Relaxed point defects in Cd3V2O8 (P21)

Each is one defect in a periodic cell, named by the atoms that it adds and removes. Nearby atoms may have rearranged, and its site needn't be the most stable one. Unless it was free, the lattice is the bulk crystal's, which may come from another functional.

One O vacancy (Cd24O63V16), relaxed in r2SCAN:
103
Lattice="0.1272 -9.852 -6.9029 0 -19.7041 0 -10.4557 -9.852 -13.7953" pbc="T T T"
O -9.658 -32.205 -19.25
O -9.582 -22.27 -19.176
Cd -8.906 -36.414 -18.534
V -8.844 -29.19 -17.377
O -8.794 -27.478 -17.388
V -8.869 -19.303 -17.428
O -10.184 -24.84 -17.295
O -10.188 -15.001 -17.194
O -7.986 -29.7 -15.97
O -7.995 -19.518 -15.979
O -7.136 -24.846 -15.783
O -7.197 -34.693 -15.736
Cd -9.096 -26.056 -15.66
Cd -9.094 -16.207 -15.627
O -9.671 -31.656 -14.858
O -9.572 -21.604 -14.892
O -9.473 -24.369 -14.154
Cd -9.036 -29.506 -14.02
V -6.372 -27.776 -14.031
O -8.102 -27.43 -14.047
Cd -9.069 -19.545 -13.967
V -6.378 -17.86 -13.946
O -8.12 -17.462 -13.925
O -9.505 -14.639 -13.898
O -5.883 -29.483 -13.761
O -7.261 -32.291 -13.695
Cd -6.477 -24.633 -13.661
V -9.003 -22.738 -13.746
O -7.249 -22.463 -13.677
O -5.922 -19.58 -13.744
Cd -6.353 -14.717 -13.702
V -9.005 -12.939 -13.666
O -5.739 -26.77 -12.831
O -5.713 -16.914 -12.734
O -4.358 -32.172 -12.31
O -4.375 -22.302 -12.271
Cd -9.126 -16.141 -12.081
Cd -6.314 -21.125 -11.998
Cd -6.27 -11.272 -12
O -8.239 -19.896 -11.932
O -8.198 -9.971 -11.93
O -7.498 -24.881 -11.69
O -7.367 -14.855 -11.74
V -3.63 -29.159 -10.456
O -3.572 -27.447 -10.493
V -3.617 -19.33 -10.454
O -3.575 -17.621 -10.477
O -5.015 -24.853 -10.402
O -5.206 -19.927 -10.388
O -4.937 -14.923 -10.399
O -5.232 -10.022 -10.385
V -6.619 -24.3 -10.316
O -6.673 -22.586 -10.321
V -6.537 -14.368 -10.302
O -6.631 -12.645 -10.251
O -2.805 -29.642 -9.017
O -2.772 -19.82 -9.025
Cd -3.834 -26.018 -8.777
O -1.916 -24.797 -8.831
Cd -3.909 -16.163 -8.772
O -1.971 -14.985 -8.836
Cd -6.379 -21.142 -8.683
Cd -6.439 -11.162 -8.663
O -5.764 -17.438 -8.514
O -5.759 -7.496 -8.416
O -4.41 -21.851 -7.993
O -4.475 -11.922 -7.945
V -1.115 -27.704 -7.088
Cd -3.784 -19.649 -7.056
V -1.166 -17.872 -7.108
O -2.899 -17.506 -7.104
O -4.26 -24.531 -7.023
O -4.335 -14.641 -7.018
Cd -3.803 -9.76 -7.044
O -2.856 -7.639 -7.037
V -3.756 -22.826 -6.792
O -2.016 -22.456 -6.791
O -0.729 -19.572 -6.806
Cd -1.156 -14.701 -6.787
V -3.821 -12.941 -6.778
O -2.066 -12.594 -6.799
O -0.667 -9.716 -6.827
Cd -1.024 -24.564 -6.741
O -0.357 -26.689 -5.964
O -0.504 -16.863 -5.936
Cd -3.934 -16.136 -5.215
Cd -3.866 -6.311 -5.204
Cd -1.077 -21.131 -5.069
Cd -1.097 -11.283 -5.11
O -3.005 -19.894 -4.987
O -2.987 -10.031 -5
O -2.174 -14.876 -4.81
O -2.121 -5.05 -4.821
O 0.016 -19.913 -3.477
O 0.009 -9.979 -3.543
V -1.313 -14.396 -3.389
O -1.333 -12.677 -3.369
V -1.32 -4.563 -3.367
O -1.37 -22.554 -3.346
Cd -1.176 -11.269 -1.714
Cd -1.191 -1.378 -1.744
O -0.577 -17.423 -1.624
O -0.505 -7.606 -1.605
